Relaxed surfaces of Mg2O3Ti3C2 (R-3m)

Miller indices refer to the conventional cell with roughly a = 3.0 Å, c = 74.1 Å. A slab's termination, or an adsorbate's site, needn't be the most stable one. Unless it was free, the lattice is the bulk crystal's, which may come from another functional.

A (0 1 -1 20) slab (20 C, 20 Mg, 30 O and 30 Ti atoms), relaxed in r2SCAN:
100
Lattice="3.0294 0 0 0 30.271 0 0 0 23.4239" pbc="T T F"
C 1.515 13.505 7.302
C 1.515 16.655 7.318
C 1.515 25.677 7.282
C 1.515 28.831 7.302
O 1.515 22.58 7.449
O 1.515 1.581 7.526
Mg 0 3.039 7.547
O 1.515 4.519 7.525
O 1.515 7.471 7.513
Mg 0 8.968 7.52
O 1.515 10.408 7.467
Ti 0 12.127 7.504
Ti 0 15.077 7.471
Ti 0 17.99 7.543
O 1.515 19.662 7.51
Mg 0 21.137 7.495
Ti 0 24.298 7.484
Ti 0 27.248 7.452
Ti 0 30.163 7.536
Mg 0 6.003 7.553
C 0 12.013 9.529
C 0 15.099 9.55
Ti 1.515 16.508 9.504
C 0 24.183 9.51
Ti 1.515 25.746 9.545
C 0 27.264 9.53
Ti 1.515 28.673 9.488
O 0 0.066 9.591
Mg 1.515 1.566 9.601
O 0 3.03 9.636
Mg 1.515 4.522 9.621
O 0 6 9.643
Mg 1.515 7.495 9.612
O 0 8.949 9.596
Ti 1.515 10.626 9.648
Ti 1.515 13.579 9.563
O 0 18.174 9.601
Mg 1.515 19.685 9.587
O 0 21.116 9.578
Ti 1.515 22.798 9.626
Ti 0 15.01 11.605
Ti 0 27.177 11.586
Mg 0 0.029 11.703
O 1.515 1.513 11.69
Mg 0 3.008 11.712
O 1.515 4.504 11.733
Mg 0 5.988 11.721
O 1.515 7.45 11.725
C 1.515 10.506 11.709
Ti 0 12.061 11.721
C 1.515 13.616 11.735
O 1.515 16.686 11.734
Mg 0 18.144 11.712
O 1.515 19.602 11.69
C 1.515 22.672 11.689
Ti 0 24.227 11.703
C 1.515 25.782 11.715
O 1.515 28.838 11.699
Ti 0 9.111 11.838
Ti 0 21.278 11.819
O 0 0.017 13.78
Mg 1.515 1.495 13.802
O 0 2.987 13.787
Mg 1.515 4.451 13.822
O 0 5.951 13.833
Ti 1.515 13.489 13.798
O 0 15.172 13.846
Mg 1.515 16.602 13.836
O 0 18.114 13.823
Ti 1.515 25.662 13.776
O 0 27.339 13.828
Mg 1.515 28.793 13.812
Ti 1.515 7.615 13.936
C 0 9.024 13.894
Ti 1.515 10.542 13.879
C 0 12.105 13.914
Ti 1.515 19.78 13.92
C 0 21.189 13.874
Ti 1.515 22.709 13.86
C 0 24.275 13.894
Mg 0 0.014 15.871
O 1.515 1.498 15.899
Mg 0 2.978 15.877
O 1.515 4.436 15.898
Ti 0 6.125 15.888
Ti 0 11.99 15.94
Mg 0 15.151 15.929
O 1.515 16.626 15.914
Ti 0 18.298 15.881
Ti 0 24.161 15.92
Mg 0 27.32 15.904
O 1.515 28.817 15.911
Ti 0 9.04 15.972
O 1.515 13.708 15.975
Ti 0 21.211 15.953
O 1.515 25.88 15.957
C 1.515 7.456 16.122
C 1.515 10.611 16.142
C 1.515 19.633 16.105
C 1.515 22.783 16.122

A (0001) slab (8 C, 8 Mg, 12 O and 12 Ti atoms), relaxed in r2SCAN:
40
Lattice="3.0294 0 0 0 5.2471 0 0 0 39.4067" pbc="T T F"
Mg 0 5.147 7.479
O 1.515 0.753 8.573
O 0 3.562 8.728
Ti 0 1.793 9.85
Ti 1.515 4.352 9.92
C 0 0.021 11.033
C 1.515 2.608 11.017
Ti 1.515 0.877 12.297
Ti 0 3.498 12.311
C 0 1.75 13.606
C 1.515 4.376 13.603
Ti 0 0.001 14.683
Ti 1.515 2.625 14.685
O 1.515 0.876 16.114
O 0 3.498 16.115
Mg 0 1.75 17.291
Mg 1.515 4.373 17.29
O 0 0 18.498
O 1.515 2.624 18.498
Mg 1.515 0.875 19.703
Mg 0 3.498 19.703
O 0 1.749 20.909
O 1.515 4.372 20.909
Mg 1.515 2.623 22.116
Mg 0 5.246 22.116
O 1.515 0.873 23.293
O 0 3.498 23.292
Ti 0 1.748 24.724
Ti 1.515 4.371 24.722
C 1.515 2.621 25.803
C 0 5.246 25.801
Ti 1.515 0.872 27.11
Ti 0 3.498 27.096
C 0 1.728 28.374
C 1.515 4.388 28.39
Ti 1.515 2.644 29.486
Ti 0 5.203 29.557
O 0 3.434 30.679
O 1.515 0.996 30.834
Mg 0 1.849 31.928
